Relaxed structures: I4/mmm Cs2HgO2(110) on P63mc ZnO(11-20)

2 cells of Cs2HgO2(110) on 3 of ZnO(11-20), with [1-1-1] along [1-101]; the film is strained by +0.7% and −3.4% in the plane and +1.0% along its normal. The learned potential PET-MAD placed the film on the substrate, for up to three pairs of terminations. DFT then relaxed up to 6 Å on each side of the interface, with the rest of the substrate held and the rest of the film rigid, and the same atoms of each slab alone.

The interface (24 Cs, 12 Hg, 108 O and 84 Zn atoms), relaxed in r2SCAN+rVV10:
228
Lattice="5.2019 5.5981 0 -10.4037 5.5981 0 0 0 53.76" pbc="T T F"
O -4.56 4.628 7.272
O 0.642 4.628 7.272
O -7.161 6.578 7.269
O -1.959 6.578 7.269
O 3.242 6.578 7.269
O -4.56 10.227 7.272
Zn -0.137 0.711 7.515
Zn -7.939 4.895 7.517
Zn -2.737 4.895 7.517
Zn 2.465 4.895 7.517
Zn -5.339 6.309 7.515
Zn -0.137 6.309 7.515
Zn -2.601 1.911 8.84
Zn -5.202 3.692 8.838
Zn 0 3.692 8.838
Zn -7.803 7.509 8.84
Zn -2.601 7.509 8.84
Zn -5.202 9.29 8.838
O 0.631 1.844 8.891
O -1.97 3.761 8.89
O 3.232 3.761 8.89
O -4.571 7.442 8.891
O 0.631 7.442 8.891
O -1.97 9.359 8.89
Zn -0.009 0.916 10.521
Zn -7.811 4.683 10.522
O -4.584 4.651 10.488
Zn -2.61 4.683 10.522
O 0.618 4.651 10.488
Zn 2.592 4.683 10.522
O -7.186 6.548 10.487
Zn -5.211 6.514 10.521
O -1.984 6.548 10.487
Zn -0.009 6.514 10.521
O 3.218 6.548 10.487
O -4.584 10.249 10.488
Zn -2.599 1.866 12.11
O 0.627 1.866 12.11
Zn -5.2 3.732 12.11
O -1.974 3.732 12.11
Zn 0.002 3.732 12.11
O 3.228 3.732 12.11
Zn -7.801 7.464 12.11
O -4.574 7.464 12.11
Zn -2.599 7.464 12.11
O 0.627 7.464 12.11
Zn -5.2 9.33 12.11
O -1.974 9.33 12.11
Zn 0.002 0.933 13.726
Zn -7.801 4.665 13.726
O -4.574 4.665 13.726
Zn -2.599 4.665 13.726
O 0.627 4.665 13.726
Zn 2.603 4.665 13.726
O -7.175 6.531 13.726
Zn -5.2 6.531 13.726
O -1.974 6.531 13.726
Zn 0.002 6.531 13.726
O 3.228 6.531 13.726
O -4.574 10.263 13.726
Zn -2.599 1.866 15.342
O 0.627 1.866 15.342
Zn -5.2 3.732 15.342
O -1.974 3.732 15.342
Zn 0.002 3.732 15.342
O 3.228 3.732 15.342
Zn -7.801 7.464 15.342
O -4.574 7.464 15.342
Zn -2.599 7.464 15.342
O 0.627 7.464 15.342
Zn -5.2 9.33 15.342
O -1.974 9.33 15.342
Zn 0.002 0.933 16.958
Zn -7.801 4.665 16.958
O -4.574 4.665 16.958
Zn -2.599 4.665 16.958
O 0.627 4.665 16.958
Zn 2.603 4.665 16.958
O -7.175 6.531 16.958
Zn -5.2 6.531 16.958
O -1.974 6.531 16.958
Zn 0.002 6.531 16.958
O 3.228 6.531 16.958
O -4.574 10.263 16.958
Zn -2.599 1.866 18.574
O 0.627 1.866 18.574
Zn -5.2 3.732 18.574
O -1.974 3.732 18.574
Zn 0.002 3.732 18.574
O 3.228 3.732 18.574
Zn -7.801 7.464 18.574
O -4.574 7.464 18.574
Zn -2.599 7.464 18.574
O 0.627 7.464 18.574
Zn -5.2 9.33 18.574
O -1.974 9.33 18.574
Zn 0.002 0.933 20.19
Zn -7.801 4.665 20.19
O -4.574 4.665 20.19
Zn -2.599 4.665 20.19
O 0.627 4.665 20.19
Zn 2.603 4.665 20.19
O -7.175 6.531 20.19
Zn -5.2 6.531 20.19
O -1.974 6.531 20.19
Zn 0.002 6.531 20.19
O 3.228 6.531 20.19
O -4.574 10.263 20.19
Zn -2.599 1.866 21.806
O 0.627 1.866 21.806
Zn -5.2 3.732 21.806
O -1.974 3.732 21.806
Zn 0.002 3.732 21.806
O 3.228 3.732 21.806
Zn -7.801 7.464 21.806
O -4.574 7.464 21.806
Zn -2.599 7.464 21.806
O 0.627 7.464 21.806
Zn -5.2 9.33 21.806
O -1.974 9.33 21.806
Zn -0.019 0.932 23.415
O 0.625 4.641 23.45
Zn -7.825 4.664 23.409
O -4.55 4.673 23.395
Zn -2.573 4.654 23.428
Zn 2.601 4.665 23.43
O -7.161 6.516 23.395
Zn -5.187 6.531 23.421
O -1.944 6.516 23.388
Zn 0.033 6.513 23.428
O 3.211 6.532 23.422
O -4.593 10.26 23.432
Zn -7.827 7.494 24.938
Zn -2.6 1.886 25.037
O 0.616 1.853 25.022
Zn -5.2 3.718 24.959
O -1.957 3.74 25.043
O -4.55 7.468 25.024
Zn -2.575 7.459 24.957
O -1.973 9.335 25.018
Zn 0.021 3.731 25.107
O 3.21 3.75 25.066
O 0.62 7.448 25.062
Zn -5.216 9.323 25.06
Zn -7.822 4.74 26.616
O -4.553 4.691 26.561
O -1.931 6.542 26.608
O 3.21 6.544 26.643
O -7.171 6.561 26.564
Zn -0.026 0.906 26.66
Zn -2.566 4.663 26.686
Zn 2.618 4.695 26.733
Zn -5.216 6.539 26.659
Zn 0.062 6.477 26.717
O -4.575 10.24 26.675
O 0.626 4.61 26.774
Zn -7.956 7.77 27.828
Zn -2.863 7.771 27.752
Zn -5.255 3.493 27.853
O 0.655 1.86 28.177
O -1.902 9.342 28.157
Zn -2.541 1.901 28.275
O -2.07 3.794 28.312
O 3.301 3.754 28.322
O -4.606 7.433 28.25
O 0.651 7.43 28.336
Zn -0.139 3.632 28.409
Zn -5.147 9.401 28.382
O -2.052 1.112 29.995
Hg 1.836 5.251 30.144
O -4.477 9.745 30.144
O 0.237 4.087 30.3
Cs -1.447 6.446 30.314
Hg -7.756 4.252 30.668
Cs -6.033 7.468 30.836
Cs 0.431 1.289 30.987
Cs -3.434 3.417 31.006
O -6.004 4.413 31.552
O -1.89 6.4 33.626
Cs 3.275 5.418 33.841
Hg -0.124 7.26 33.799
Cs -0.897 3.562 33.941
Cs -3.489 9.113 33.943
O -3.54 2.479 33.978
Cs -4.617 5.402 33.954
O -6.173 8.123 33.953
O 0.689 0.847 34.112
Hg -7.94 7.276 34.056
Cs 0.377 0.675 37.019
Cs -3.261 2.66 37.019
O -0.506 3.421 37.021
Hg -6.647 4.473 37.022
Hg 1.156 4.473 37.022
O -4.977 5.513 37.016
O 2.826 5.513 37.016
Cs -2.224 6.273 37.019
Cs -5.862 8.258 37.019
O -3.107 9.019 37.021
O -3.677 2.714 40.127
Cs -0.924 3.474 40.13
Cs -4.562 5.459 40.13
Cs 3.241 5.459 40.13
O -9.61 6.22 40.132
O -1.807 6.22 40.132
Hg -7.947 7.273 40.133
Hg -0.145 7.273 40.133
O -6.277 8.312 40.127
Cs -3.525 9.072 40.13
Cs 0.362 0.73 43.24
Cs -3.251 2.615 43.238
Cs -2.239 6.328 43.24
Cs -5.852 8.213 43.238
O -0.633 3.662 43.346
Hg -6.65 4.475 43.336
Hg 1.153 4.475 43.336
O -4.864 5.284 43.341
O 2.939 5.284 43.341
O -3.234 9.26 43.346
O 0.658 0.878 46.302
O -3.555 2.457 46.293
O -1.943 6.476 46.302
Hg -7.951 7.267 46.329
Hg -0.148 7.267 46.329
O -6.156 8.055 46.293
Cs -0.981 3.543 46.434
Cs -4.51 5.397 46.433
Cs 3.292 5.397 46.433
Cs -3.582 9.141 46.434

The strained slab of I4/mmm Cs2HgO2(110) alone (24 Cs, 12 Hg and 24 O atoms), relaxed in r2SCAN+rVV10:
60
Lattice="5.2019 5.5981 0 -10.4037 5.5981 0 0 0 28.8" pbc="T T F"
Cs 0.323 0.766 6.538
Cs -2.279 6.364 6.538
Cs -3.206 2.609 6.557
Cs -5.809 8.206 6.557
O -0.647 3.706 6.677
Hg -6.649 4.485 6.651
Hg 1.155 4.485 6.654
O -4.848 5.261 6.685
O 2.956 5.259 6.682
O -3.248 9.303 6.671
O 0.667 0.873 9.637
O -3.563 2.496 9.649
O -1.935 6.474 9.64
O -6.164 8.092 9.648
Cs -0.941 3.548 9.736
Cs -4.549 5.415 9.739
Cs 3.257 5.419 9.737
Hg -7.95 7.282 9.651
Hg -0.148 7.286 9.653
Cs -3.545 9.145 9.735
Cs 0.373 0.681 12.847
Cs -3.265 2.666 12.847
O -0.51 3.427 12.849
Hg -6.65 4.48 12.85
Hg 1.153 4.48 12.85
O -4.98 5.519 12.844
O 2.823 5.519 12.844
Cs -2.228 6.279 12.847
Cs -5.865 8.264 12.847
O -3.111 9.025 12.849
O -3.68 2.72 15.955
Cs -0.927 3.48 15.958
Cs -4.565 5.465 15.958
Cs 3.238 5.465 15.958
O -9.613 6.226 15.96
O -1.81 6.226 15.96
Hg -7.951 7.279 15.961
Hg -0.148 7.279 15.961
O -6.281 8.318 15.955
Cs -3.528 9.078 15.958
Cs 0.359 0.736 19.068
Cs -3.255 2.621 19.066
Cs -2.242 6.334 19.068
Cs -5.856 8.219 19.066
O -0.636 3.668 19.174
Hg -6.653 4.481 19.164
Hg 1.15 4.481 19.164
O -4.868 5.29 19.169
O 2.935 5.29 19.169
O -3.237 9.266 19.174
O 0.655 0.884 22.13
O -3.558 2.463 22.12
O -1.946 6.482 22.13
O -6.159 8.061 22.12
Hg -7.954 7.273 22.157
Hg -0.152 7.273 22.157
Cs -0.985 3.549 22.262
Cs -4.514 5.403 22.261
Cs 3.289 5.403 22.261
Cs -3.586 9.148 22.262
